Relaxed surfaces of I2Pd33Mn10Rh (Amm2)

Miller indices refer to the conventional cell with roughly a = 3.9 Å, b = 3.9 Å, c = 94.5 Å. A slab's termination, or an adsorbate's site, needn't be the most stable one. Unless it was free, the lattice is the bulk crystal's, which may come from another functional.

A (001) slab with H added as an adsorbate (HI4Mn20Pd66Rh2, net moment 0.5 μB), relaxed in r2SCAN with the first 86 atoms held:
93
Lattice="3.9074 3.9363 0 -3.9074 3.9363 0 0 0 58.7915" pbc="T T F"
I 0 0 5.94
I 0 3.936 5.94
Pd 0 1.968 7.884
Pd -1.954 3.936 7.882
Pd 1.954 3.936 7.882
Pd 0 5.904 7.884
Pd 0 0 9.8
Mn -1.954 1.968 9.783
Mn 1.954 1.968 9.783
Pd 0 3.936 9.8
Pd 0 1.968 11.729
Pd -1.954 3.936 11.736
Pd 1.954 3.936 11.736
Pd 0 5.904 11.729
Mn 0 0 13.684
Pd -1.954 1.968 13.667
Pd 1.954 1.968 13.667
Mn 0 3.936 13.684
Pd 0 1.968 15.607
Pd -1.954 3.936 15.607
Pd 1.954 3.936 15.607
Pd 0 5.904 15.607
Mn 0 0 17.536
Pd -1.954 1.968 17.548
Pd 1.954 1.968 17.548
Mn 0 3.936 17.536
Pd 0 1.968 19.488
Pd -1.954 3.936 19.483
Pd 1.954 3.936 19.483
Pd 0 5.904 19.488
Pd 0 0 21.423
Mn -1.954 1.968 21.433
Mn 1.954 1.968 21.433
Pd 0 3.936 21.423
Pd 0 1.968 23.363
Pd -1.954 3.936 23.363
Pd 1.954 3.936 23.363
Pd 0 5.904 23.363
Pd 0 0 25.302
Mn -1.954 1.968 25.292
Mn 1.954 1.968 25.292
Pd 0 3.936 25.302
Pd 0 1.968 27.236
Pd -1.954 3.936 27.242
Pd 1.954 3.936 27.242
Pd 0 5.904 27.236
Mn 0 0 29.189
Pd -1.954 1.968 29.176
Pd 1.954 1.968 29.176
Mn 0 3.936 29.189
Pd 0 1.968 31.116
Pd -1.954 3.936 31.116
Pd 1.954 3.936 31.116
Pd 0 5.904 31.116
Mn 0 0 33.044
Mn 0 3.936 33.044
Pd -1.954 1.968 33.056
Pd 1.954 1.968 33.056
Pd 0 1.968 34.995
Pd -1.954 3.936 34.99
Pd 1.954 3.936 34.99
Pd 0 5.904 34.995
Pd 0 0 36.931
Mn -1.954 1.968 36.94
Mn 1.954 1.968 36.94
Pd 0 3.936 36.931
Pd 0 1.968 38.872
Pd -1.954 3.936 38.867
Pd 1.954 3.936 38.867
Pd 0 5.904 38.872
Pd 0 0 40.806
Mn -1.954 1.968 40.8
Mn 1.954 1.968 40.8
Pd 0 3.936 40.806
Pd 0 1.968 42.729
Pd 0 5.904 42.729
Pd -1.954 3.936 42.761
Pd 1.954 3.936 42.761
Mn 0 0 44.697
Pd -1.954 1.968 44.683
Pd 1.954 1.968 44.683
Mn 0 3.936 44.697
Pd 0 1.968 46.645
Pd -1.954 3.936 46.593
Pd 1.954 3.936 46.593
Pd 0 5.904 46.645
Rh -1.954 2.038 48.62
H -1.954 3.936 48.628
Pd 0.077 3.936 48.589
Pd 3.831 3.936 48.589
Rh -1.954 5.835 48.62
I 0 1.968 50.473
I 0 5.904 50.473
